Relaxed structures from a DFT study of interstitial H near the interface of amorphous HfO2 on amorphous InGaZnO4

They can include metastable forms and reference structures, such as a clean host or a free molecule. Learned potentials proposed many of the starting structures, and made any amorphous part.

A periodic cell (Ga20HHf40In20O160Zn20, charge -1), relaxed in r2SCAN:
261
Lattice="11 0 0 0 11 0 0 0 26.3517" pbc="T T T"
O 7.856 1.062 0.046
O 6.039 8.406 0.106
In 1.712 9.325 0.242
O 4.355 5.717 0.422
O 5.157 0.098 0.454
Ga 0.851 4.354 0.726
O 3.427 8.276 0.666
In 9.51 2.187 0.904
O 10.346 5.601 0.868
Zn 5.224 2.04 1.006
O 0.214 7.962 1.126
O 7.603 9.808 1.533
Zn 6.958 7.522 1.619
O 7.161 5.454 1.702
In 4.832 9.589 1.83
O 0.735 10.306 1.843
In 1.865 1.064 1.924
In 9.68 9.588 1.873
O 0.72 2.853 1.975
O 1.819 5.38 2
Zn 7.264 0.625 2.094
O 3.644 2.182 2.198
Ga 8.981 5.542 2.233
In 3.635 6.601 2.207
O 6.628 2.452 2.327
O 8.778 7.492 2.289
Ga 0.657 6.802 2.505
O 9.26 0.86 2.631
O 9.213 3.689 2.634
O 5.333 7.775 2.798
O 3.194 10.471 2.828
Zn 6.188 4.224 2.943
Zn 2.967 3.793 2.956
O 2.002 7.848 3.15
O 5.833 10.888 3.402
O 4.5 4.936 3.47
O 10.438 5.965 3.64
Ga 1.62 9.638 3.594
Zn 4.22 0.966 3.724
In 0.095 3.877 3.788
Zn 8.168 2.482 3.87
O 10.334 9.31 3.932
O 1.221 0.637 4.085
O 7.622 6.032 4.513
In 9.103 7.635 4.535
In 10.191 0.398 4.601
O 1.977 4.017 4.618
In 5.748 7.205 4.777
Ga 6.819 10.411 4.857
O 6.758 3.311 4.992
O 3.646 6.807 5.046
O 7.269 8.68 4.989
O 8.164 0.711 5.215
O 10.155 2.67 5.177
O 3.728 1.782 5.396
O 2.092 9.471 5.454
In 3.632 4.784 5.64
Ga 7.25 4.845 5.869
In 2.027 0.654 6.093
Zn 5.434 2.202 6.065
Ga 3.007 8.051 6.186
O 5.971 0.135 6.341
O 5.625 5.596 6.389
O 9.924 7.57 6.486
O 10.985 10.794 6.502
O 4.767 8.516 6.756
Zn 0.38 8.859 6.787
Ga 10.611 3.125 6.916
Ga 7.771 1.015 7.083
O 8.362 4.937 7.334
O 0.102 4.831 7.401
O 1.825 7.535 7.482
Ga 4.891 10.194 7.509
O 1 1.999 7.586
Ga 9.77 6.146 7.6
O 6.486 2.284 7.701
O 3.177 4.464 7.737
Zn 5.649 7.03 7.742
O 9.212 2.208 7.773
O 3.167 10.831 7.763
O 8.519 10.638 8.054
Zn 1.702 5.742 8.181
In 10.442 0.476 8.456
Zn 2.256 2.807 8.746
O 7.295 7.312 8.706
In 7.763 3.565 8.875
O 0.609 9.614 8.87
O 5.8 10.453 9.07
O 4.592 6.516 9.286
O 10.377 6.682 9.346
In 7.637 9.253 9.286
Ga 2.392 10.084 9.281
Zn 5.583 1.437 9.44
Ga 4.298 4.624 9.359
O 4.032 2.722 9.546
O 3.684 8.979 9.998
O 6.148 4.546 10.096
Ga 10.96 8.341 10.061
O 9.259 4.033 10.248
O 2.461 5.562 10.171
O 7.235 2.087 10.315
O 2.072 0.387 10.493
O 10.071 0.936 10.505
In 6.411 6.662 10.58
Ga 3.237 7.254 10.591
O 9.331 9.002 10.62
O 1.478 2.992 10.664
Ga 9.701 5.717 10.81
O 6.536 8.809 11.118
Ga 4.981 9.902 11.09
O 1.435 7.998 11.158
O 5.099 0.733 11.305
In 10.519 2.84 11.397
In 8.139 0.65 11.459
In 3.33 1.819 11.468
Zn 0.602 0.149 11.654
Ga 1.871 4.544 11.663
O 8.237 6.387 11.667
Zn 6.701 3.318 11.79
O 0.039 5.067 11.907
O 4.603 6.793 11.945
O 3.627 3.934 12.056
In 8.709 8.447 12.587
O 10.983 9.729 12.737
O 4.298 9.46 12.776
Ga 4.512 5.246 12.912
O 7.713 2.107 13.021
Ga 1 8.193 13.033
O 10.816 1.546 13.058
O 8.125 10.483 13.142
O 6.219 4.553 13.233
O 2.654 0.997 13.292
O 10.398 7.236 13.369
O 1.353 3.835 13.532
O 2.008 6.548 13.452
Zn 5.569 8.266 13.46
H 8.961 3.582 13.651
Zn 7.749 5.83 13.742
O 7.281 7.668 13.857
O 9.277 4.437 14.012
Zn 10.091 10.824 13.997
Hf 0.259 5.51 14.108
Zn 3.303 10.302 14.129
Hf 1.399 2.05 14.421
Hf 7.341 0.991 14.713
O 4.23 5.455 14.747
O 1.847 8.779 14.696
O 5.591 2.252 15.156
Hf 2.97 7.072 15.278
O 4.69 8.149 15.292
Hf 5.669 4.229 15.438
O 0.596 0.282 15.49
O 8.88 10.918 15.53
O 7.325 5.242 15.743
O 5.972 10.801 15.733
O 8.375 2.388 15.791
O 2.825 2.536 15.852
O 0.059 2.806 15.879
O 1.638 5.555 15.854
O 10.187 5.924 15.853
O 3.258 10.678 16.037
Hf 9.132 4.251 16.281
Hf 4.444 1.217 16.551
Hf 9.992 1.175 16.627
Hf 1.277 9.714 16.689
Hf 5.784 9.007 16.76
O 7.472 8.047 16.936
O 2.348 7.817 17.118
O 10.752 8.226 17.101
Hf 1.73 3.344 17.442
O 5.355 4.31 17.369
Hf 0.549 6.378 17.425
O 10.833 4.305 17.674
O 10.453 10.585 17.837
O 5.035 7.395 17.912
O 5.803 1.47 18.038
O 8.262 4.606 18.032
Hf 9.006 8.758 18.133
Hf 6.708 6.105 18.159
O 9.288 1.974 18.343
O 3.425 2.29 18.274
O 2.209 10.245 18.334
O 2.068 5.14 18.546
O 5.05 9.925 18.497
O 0.98 1.93 18.573
O 7.922 10.398 18.578
Hf 3.504 8.494 19.013
Hf 5.177 3.215 19.159
O 8.094 7.181 19.198
O 10.559 6.124 19.314
Hf 9.8 3.77 19.353
Hf 6.272 0.25 19.746
Hf 9.633 0.401 19.666
Hf 2.509 0.832 19.674
O 5.812 5.302 19.723
O 1.634 7.774 19.688
O 9.946 8.941 19.973
O 6.806 2.502 20.163
O 4.518 1.268 20.366
Hf 1.358 5.768 20.367
O 0.493 0.166 20.604
O 8.62 4.778 20.585
O 2.962 9.927 20.605
O 0.412 4.022 20.718
O 4.231 7.6 20.655
O 9.671 2.189 20.792
O 4.129 3.832 20.792
O 8.065 0.181 20.934
Hf 9.231 6.702 20.923
Hf 0.765 9.121 21.042
O 2.235 1.997 21.363
O 5.947 9.922 21.434
Hf 4.646 5.726 21.6
Hf 7.481 3.538 21.747
O 0.136 7.029 21.745
Hf 0.356 2.235 21.896
O 7.87 7.838 21.854
O 2.518 5.937 21.982
Hf 4.087 2.331 22.319
O 6.488 5.207 22.297
Hf 4.152 9.227 22.256
Hf 7.867 9.786 22.403
O 2.052 8.691 22.6
O 10.045 9.56 22.561
O 3.993 0.225 22.834
O 6.114 2.414 22.87
O 8.944 5.683 22.879
O 5.062 7.391 23.085
O 4.122 4.294 23.209
O 8.658 2.925 23.274
O 0.591 0.814 23.452
O 0.369 3.405 23.521
Hf 1.502 6.966 23.459
Hf 7.231 6.734 23.57
O 8.491 0.119 24.008
O 7.229 8.768 24.118
O 3.226 2.123 24.283
Hf 9.655 4.439 24.368
Hf 10.369 10.42 24.381
O 3.938 9.271 24.504
O 6.094 0.309 24.555
Hf 7.264 2.011 24.599
O 0.069 6.031 24.607
O 2.931 6.347 24.693
Hf 4.094 0.247 24.869
O 5.872 5.844 24.883
O 0.588 8.633 24.886
Hf 1.171 2.066 25.014
Hf 3.977 4.354 25.178
O 8.46 6.355 25.273
Hf 4.561 7.426 25.323
O 8.205 3.62 25.632
O 5.539 3.056 25.709
Hf 7.244 10.037 25.797
O 10.758 0.812 25.91
O 10.719 3.351 25.92
Hf 10.132 7.282 25.887
O 9.276 9.258 25.909
O 2.231 3.701 26.001
O 2.352 0.401 26.104
Zn 6.834 4.861 26.261

A periodic cell (Ga20HHf40In20O160Zn20, charge +1), relaxed in r2SCAN:
261
Lattice="11 0 0 0 11 0 0 0 26.3517" pbc="T T T"
O 7.87 1.048 0.049
O 6.052 8.403 0.102
In 1.716 9.323 0.233
O 4.374 5.712 0.437
O 5.176 0.092 0.464
Ga 0.88 4.341 0.715
O 3.435 8.277 0.668
In 9.533 2.168 0.884
O 10.393 5.612 0.902
Zn 5.234 2.031 0.984
O 0.206 7.979 1.121
O 7.634 9.787 1.532
Zn 6.987 7.521 1.595
O 7.192 5.447 1.675
In 4.841 9.579 1.823
In 1.896 1.056 1.912
In 9.703 9.573 1.865
O 0.75 10.31 1.857
O 0.757 2.849 1.984
O 1.847 5.367 1.998
Zn 7.265 0.608 2.062
O 3.67 2.174 2.205
Ga 8.999 5.531 2.249
In 3.635 6.615 2.196
O 6.621 2.442 2.345
O 8.792 7.476 2.317
Ga 0.654 6.781 2.47
O 9.234 3.683 2.639
O 9.249 0.887 2.655
Zn 6.174 4.233 2.85
O 5.357 7.76 2.782
O 3.212 10.462 2.843
Zn 2.972 3.794 2.918
O 1.99 7.836 3.138
O 5.862 10.876 3.41
O 4.523 4.92 3.484
Ga 1.626 9.629 3.584
Zn 4.246 0.958 3.718
O 10.467 5.95 3.654
Zn 8.147 2.469 3.821
In 0.119 3.866 3.784
O 10.339 9.321 3.939
O 1.239 0.642 4.099
O 7.669 6.001 4.507
In 9.129 7.627 4.524
In 10.209 0.411 4.602
O 2.01 4.008 4.606
In 5.788 7.179 4.74
Ga 6.851 10.39 4.855
O 6.805 3.258 5.048
O 3.677 6.841 5.005
O 7.285 8.655 5.005
O 8.195 0.675 5.247
O 10.218 2.669 5.202
O 3.763 1.753 5.406
O 2.08 9.464 5.453
In 3.651 4.823 5.586
Ga 7.285 4.821 5.863
In 2.037 0.656 6.09
Zn 5.465 2.165 6.065
Ga 3.015 8.05 6.169
O 5.658 5.6 6.331
O 6.01 0.106 6.354
O 9.933 7.57 6.478
O 10.986 10.8 6.523
O 4.768 8.504 6.76
Zn 0.395 8.86 6.767
Ga 10.647 3.119 6.937
Ga 7.783 1 7.093
O 0.103 4.828 7.429
O 8.37 4.922 7.354
O 1.833 7.517 7.463
Ga 4.904 10.177 7.5
O 1.013 1.982 7.622
O 3.275 4.537 7.63
Ga 9.775 6.146 7.586
O 6.487 2.256 7.724
Zn 5.622 6.993 7.711
O 3.177 10.801 7.733
O 9.226 2.201 7.767
Zn 1.751 5.688 8.117
O 8.517 10.665 8.14
In 10.45 0.486 8.486
O 7.274 7.278 8.667
In 7.796 3.515 8.891
O 0.617 9.638 8.88
Zn 2.118 2.4 9.088
O 5.79 10.431 9.073
In 7.61 9.204 9.243
Ga 4.246 4.588 9.286
O 4.592 6.497 9.272
O 10.322 6.743 9.318
Ga 2.407 10.078 9.266
Zn 5.581 1.431 9.453
O 3.984 2.716 9.561
O 6.134 4.479 10.04
O 3.663 8.977 10.026
O 2.484 5.497 10.144
Ga 10.934 8.387 10.068
O 2.12 0.548 10.306
O 7.292 1.982 10.291
O 9.238 4.011 10.313
O 10.182 1.042 10.534
In 6.39 6.604 10.543
Ga 3.228 7.215 10.553
O 9.305 9.089 10.607
Ga 9.704 5.724 10.75
O 1.416 2.975 10.864
O 1.424 7.955 11.093
O 6.543 8.779 11.077
Ga 4.998 9.884 11.088
O 5.083 0.722 11.294
In 8.332 0.631 11.441
In 3.399 1.869 11.559
O 8.231 6.394 11.578
Zn 0.765 0.324 11.688
In 10.451 2.988 11.681
Ga 1.874 4.595 11.722
Zn 6.73 3.243 11.764
O 0.044 5.169 11.875
O 4.611 6.769 11.913
O 3.612 3.928 12.128
In 8.614 8.371 12.528
O 0.138 9.811 12.638
O 4.349 9.475 12.788
Ga 4.574 5.232 12.904
O 7.6 1.949 12.964
Ga 1.026 8.207 12.976
O 8.118 10.394 13.069
O 2.493 0.924 13.195
O 10.694 1.549 13.156
O 6.26 4.496 13.189
O 10.382 7.342 13.344
O 2.022 6.532 13.373
O 1.257 3.846 13.534
Zn 5.536 8.194 13.477
Zn 7.847 5.715 13.728
O 7.239 7.534 13.805
O 9.401 4.506 14.032
Zn 10.144 10.721 13.972
Hf 0.163 5.577 14.107
Zn 3.257 10.264 14.105
Hf 1.371 2.073 14.437
Hf 7.244 0.789 14.598
H 8.704 2.744 14.567
O 4.263 5.418 14.73
O 1.854 8.746 14.663
O 5.612 2.18 15.136
Hf 2.963 7.02 15.229
O 4.681 8.099 15.288
Hf 5.7 4.177 15.421
O 0.595 0.25 15.45
O 8.411 2.458 15.47
O 8.847 10.933 15.47
O 5.928 10.698 15.676
O 2.825 2.525 15.818
O 7.331 5.212 15.751
O 1.619 5.564 15.835
O 0.058 2.777 15.901
O 10.195 6.045 15.932
O 3.231 10.682 15.994
Hf 9.221 4.356 16.251
Hf 4.437 1.19 16.539
Hf 10.016 1.123 16.588
Hf 1.312 9.699 16.677
Hf 5.787 8.922 16.767
O 7.489 7.991 16.92
O 2.381 7.805 17.09
O 10.794 8.248 17.139
O 5.362 4.239 17.343
Hf 1.746 3.34 17.449
Hf 0.623 6.416 17.47
O 10.876 4.325 17.654
O 10.5 10.6 17.799
O 5.051 7.335 17.911
O 5.813 1.416 18.006
O 8.297 4.582 18.006
Hf 6.731 6.049 18.146
Hf 9.012 8.702 18.134
O 9.262 1.967 18.235
O 3.429 2.244 18.244
O 2.237 10.236 18.317
O 5.066 9.873 18.482
O 7.947 10.363 18.536
O 0.976 1.959 18.605
O 2.107 5.114 18.559
Hf 3.519 8.456 19.011
Hf 5.182 3.168 19.148
O 8.105 7.142 19.196
Hf 9.824 3.742 19.314
O 10.574 6.101 19.319
Hf 9.649 0.372 19.622
O 1.634 7.735 19.648
Hf 6.285 0.209 19.727
Hf 2.518 0.806 19.671
O 5.84 5.232 19.706
O 9.961 8.954 19.951
O 6.813 2.45 20.138
O 4.524 1.235 20.343
Hf 1.371 5.73 20.383
O 0.505 0.141 20.588
O 8.647 4.73 20.573
O 4.24 7.559 20.647
O 2.969 9.89 20.591
O 9.695 2.149 20.718
O 0.414 3.999 20.724
O 4.14 3.798 20.786
O 8.087 0.142 20.897
Hf 9.243 6.654 20.925
Hf 0.776 9.094 21.029
O 2.243 1.969 21.363
O 5.961 9.897 21.418
Hf 4.658 5.69 21.594
Hf 7.473 3.51 21.714
O 0.152 7.01 21.738
O 7.888 7.814 21.841
Hf 0.359 2.196 21.87
O 2.533 5.911 21.991
Hf 4.165 9.202 22.249
Hf 4.094 2.304 22.315
O 6.505 5.189 22.285
Hf 7.886 9.762 22.381
O 2.066 8.668 22.588
O 10.061 9.538 22.553
O 4.013 0.199 22.826
O 6.126 2.386 22.86
O 8.959 5.672 22.876
O 5.077 7.374 23.081
O 8.677 2.899 23.222
O 4.14 4.269 23.207
O 0.604 0.792 23.445
O 0.381 3.371 23.509
Hf 1.52 6.95 23.459
Hf 7.239 6.721 23.558
O 8.504 0.109 23.996
O 7.247 8.754 24.106
O 3.237 2.093 24.276
Hf 9.687 4.401 24.324
Hf 10.384 10.402 24.365
O 3.944 9.252 24.502
O 6.108 0.289 24.559
Hf 7.288 1.983 24.569
O 0.082 6.006 24.601
O 2.946 6.333 24.701
Hf 4.111 0.227 24.862
O 5.878 5.827 24.878
O 0.604 8.614 24.879
Hf 1.191 2.052 25
Hf 4.009 4.344 25.178
O 8.465 6.344 25.282
Hf 4.572 7.414 25.319
O 8.239 3.589 25.594
O 5.564 3.044 25.702
Hf 7.267 10.017 25.784
O 10.777 0.801 25.908
O 10.742 3.35 25.922
Hf 10.146 7.263 25.871
O 9.292 9.244 25.897
O 2.263 3.678 26.003
O 2.372 0.385 26.114
Zn 6.904 4.866 26.217

A periodic cell (Ga20HHf40In20O160Zn20, charge +1), relaxed in r2SCAN:
261
Lattice="11 0 0 0 11 0 0 0 26.3517" pbc="T T T"
O 7.854 1.044 0.055
O 6.04 8.406 0.113
In 1.711 9.329 0.229
O 4.369 5.71 0.431
O 5.167 0.096 0.465
Ga 0.88 4.347 0.722
O 3.424 8.276 0.666
In 9.509 2.182 0.872
O 10.392 5.618 0.896
Zn 5.229 2.033 0.987
O 0.2 7.981 1.128
O 7.627 9.786 1.54
Zn 6.971 7.518 1.603
O 7.177 5.447 1.681
In 4.836 9.578 1.82
In 1.891 1.06 1.91
In 9.696 9.57 1.866
O 0.748 10.309 1.862
O 0.768 2.86 1.994
O 1.838 5.372 2.013
Zn 7.26 0.608 2.069
O 3.665 2.18 2.21
Ga 8.994 5.532 2.225
In 3.628 6.611 2.183
O 6.617 2.444 2.343
O 8.775 7.469 2.325
Ga 0.647 6.79 2.483
O 9.23 3.689 2.623
O 9.244 0.897 2.651
O 5.336 7.758 2.791
O 3.214 10.469 2.842
Zn 2.964 3.796 2.933
Zn 6.163 4.229 2.86
O 1.992 7.835 3.15
O 5.855 10.876 3.411
O 4.515 4.923 3.501
Ga 1.638 9.631 3.58
Zn 4.248 0.969 3.717
O 10.454 5.952 3.656
Zn 8.159 2.47 3.816
In 0.107 3.873 3.777
O 10.315 9.311 3.941
O 1.237 0.637 4.096
O 7.623 5.997 4.533
In 9.102 7.617 4.529
In 10.204 0.401 4.587
O 1.993 3.994 4.625
In 5.758 7.151 4.744
Ga 6.84 10.374 4.854
O 6.806 3.239 5.041
O 3.661 6.808 5.045
O 7.255 8.635 5.011
O 8.191 0.651 5.243
O 10.182 2.67 5.175
O 3.761 1.775 5.41
O 2.093 9.461 5.451
In 3.621 4.792 5.622
Ga 7.254 4.799 5.873
In 2.044 0.641 6.079
Zn 5.481 2.139 6.058
Ga 3.013 8.048 6.182
O 5.995 0.097 6.348
O 5.613 5.536 6.381
O 9.92 7.553 6.484
O 10.995 10.791 6.502
O 4.766 8.493 6.772
Zn 0.38 8.848 6.759
Ga 10.63 3.111 6.907
Ga 7.798 0.98 7.086
O 8.359 4.912 7.346
O 0.1 4.814 7.416
O 1.822 7.514 7.46
Ga 4.902 10.169 7.509
O 1.023 1.99 7.572
Ga 9.764 6.128 7.593
O 6.508 2.239 7.72
O 3.184 4.454 7.705
Zn 5.651 6.993 7.711
O 3.18 10.81 7.744
O 9.237 2.184 7.763
O 8.537 10.638 8.109
Zn 1.707 5.729 8.174
In 10.476 0.466 8.456
Zn 2.271 2.781 8.741
O 7.292 7.279 8.676
O 0.617 9.6 8.844
In 7.796 3.51 8.881
O 5.813 10.432 9.064
Ga 4.31 4.607 9.332
O 4.606 6.488 9.263
O 10.355 6.689 9.332
In 7.629 9.214 9.253
Ga 2.396 10.072 9.265
Zn 5.604 1.417 9.448
O 4.051 2.723 9.518
Ga 10.949 8.351 10.043
O 3.687 8.97 9.98
O 6.172 4.508 10.056
O 2.466 5.561 10.139
O 7.276 2.022 10.324
O 9.271 4.007 10.251
O 2.06 0.426 10.406
O 10.148 0.964 10.485
O 1.51 3.022 10.644
In 6.407 6.636 10.562
Ga 3.241 7.244 10.566
O 9.321 9.026 10.582
Ga 9.697 5.704 10.788
O 1.43 7.991 11.114
O 6.542 8.791 11.077
Ga 4.992 9.892 11.076
O 5.056 0.729 11.272
In 3.316 1.835 11.445
In 10.58 2.871 11.417
In 8.307 0.712 11.501
O 8.233 6.384 11.621
Zn 0.712 0.175 11.719
Ga 1.89 4.581 11.668
Zn 6.704 3.29 11.777
O 0.044 5.068 11.87
O 4.606 6.78 11.906
O 3.632 3.934 12.042
In 8.69 8.427 12.543
O 10.992 9.716 12.686
O 4.316 9.459 12.76
Ga 4.525 5.244 12.9
O 10.743 1.533 13.042
O 7.709 2.104 13.022
Ga 0.995 8.165 12.993
O 8.119 10.458 13.074
O 2.524 0.93 13.192
O 6.225 4.544 13.191
O 10.385 7.221 13.322
O 2.007 6.499 13.381
O 1.311 3.794 13.493
Zn 5.569 8.272 13.48
H 8.947 3.551 13.633
Zn 7.748 5.808 13.753
O 7.279 7.646 13.82
O 9.278 4.409 13.975
Zn 10.099 10.747 14
Hf 0.243 5.492 14.089
Zn 3.273 10.282 14.098
Hf 1.367 2.022 14.427
O 1.845 8.744 14.639
Hf 7.313 0.973 14.704
O 4.234 5.443 14.725
O 5.564 2.229 15.136
Hf 2.964 7.059 15.246
O 4.688 8.132 15.284
Hf 5.66 4.206 15.435
O 0.563 0.245 15.451
O 8.848 10.879 15.489
O 7.327 5.205 15.707
O 5.952 10.775 15.715
O 8.339 2.357 15.783
O 2.798 2.506 15.819
O 1.622 5.554 15.803
O 10.172 5.898 15.825
O 0.022 2.768 15.857
O 3.22 10.673 15.992
Hf 9.129 4.219 16.268
Hf 4.438 1.183 16.543
Hf 9.955 1.136 16.603
Hf 1.274 9.695 16.684
Hf 5.793 8.978 16.76
O 7.479 8.012 16.927
O 2.345 7.803 17.083
O 10.749 8.202 17.083
Hf 1.728 3.316 17.441
O 5.355 4.295 17.356
Hf 0.546 6.355 17.402
O 10.836 4.284 17.647
O 10.462 10.566 17.812
O 5.04 7.377 17.905
O 5.808 1.452 18.017
O 8.266 4.592 18.015
Hf 9.01 8.732 18.128
O 3.428 2.265 18.247
Hf 6.716 6.087 18.164
O 9.296 1.956 18.322
O 2.213 10.233 18.315
O 2.069 5.119 18.516
O 5.046 9.915 18.472
O 0.984 1.926 18.59
O 7.928 10.379 18.553
Hf 3.512 8.474 19.005
Hf 5.18 3.191 19.147
O 8.099 7.165 19.199
Hf 9.813 3.752 19.342
O 10.566 6.102 19.298
Hf 6.283 0.237 19.73
Hf 9.648 0.382 19.653
Hf 2.518 0.812 19.67
O 5.822 5.277 19.72
O 1.644 7.755 19.668
O 9.958 8.932 19.96
O 6.809 2.477 20.148
O 4.522 1.252 20.349
Hf 1.368 5.75 20.348
O 0.503 0.147 20.599
O 8.633 4.757 20.579
O 4.241 7.583 20.646
O 2.969 9.907 20.591
O 0.421 4.007 20.71
O 9.682 2.169 20.774
O 4.136 3.813 20.782
O 8.078 0.159 20.915
Hf 9.241 6.684 20.918
Hf 0.776 9.101 21.03
O 2.244 1.978 21.358
O 5.955 9.911 21.421
Hf 4.656 5.707 21.59
Hf 7.48 3.52 21.73
O 0.149 7.013 21.73
O 7.879 7.824 21.848
Hf 0.366 2.217 21.883
O 2.528 5.916 21.968
Hf 4.162 9.211 22.245
Hf 4.093 2.316 22.31
O 6.5 5.194 22.292
Hf 7.872 9.773 22.391
O 2.063 8.672 22.591
O 10.048 9.548 22.558
O 4.003 0.21 22.827
O 6.123 2.394 22.866
O 8.959 5.68 22.88
O 5.07 7.381 23.081
O 4.134 4.278 23.203
O 8.663 2.919 23.258
Hf 1.52 6.944 23.441
O 0.6 0.803 23.452
O 0.377 3.389 23.517
Hf 7.241 6.722 23.559
O 8.495 0.114 24.005
O 7.239 8.754 24.116
O 3.235 2.108 24.28
Hf 9.677 4.419 24.345
Hf 10.377 10.412 24.366
O 3.941 9.259 24.503
O 6.101 0.291 24.559
Hf 7.276 1.99 24.581
O 0.085 6.017 24.601
O 2.945 6.333 24.692
Hf 4.104 0.234 24.859
O 5.879 5.835 24.88
O 0.597 8.627 24.881
Hf 1.185 2.061 25.007
Hf 3.998 4.345 25.17
O 8.473 6.336 25.284
Hf 4.568 7.419 25.31
O 8.241 3.585 25.634
O 5.562 3.051 25.705
Hf 7.258 10.02 25.79
O 10.767 0.811 25.914
O 10.744 3.358 25.928
Hf 10.148 7.273 25.868
O 9.286 9.249 25.904
O 2.26 3.685 26.009
O 2.365 0.394 26.115
Zn 6.88 4.857 26.225
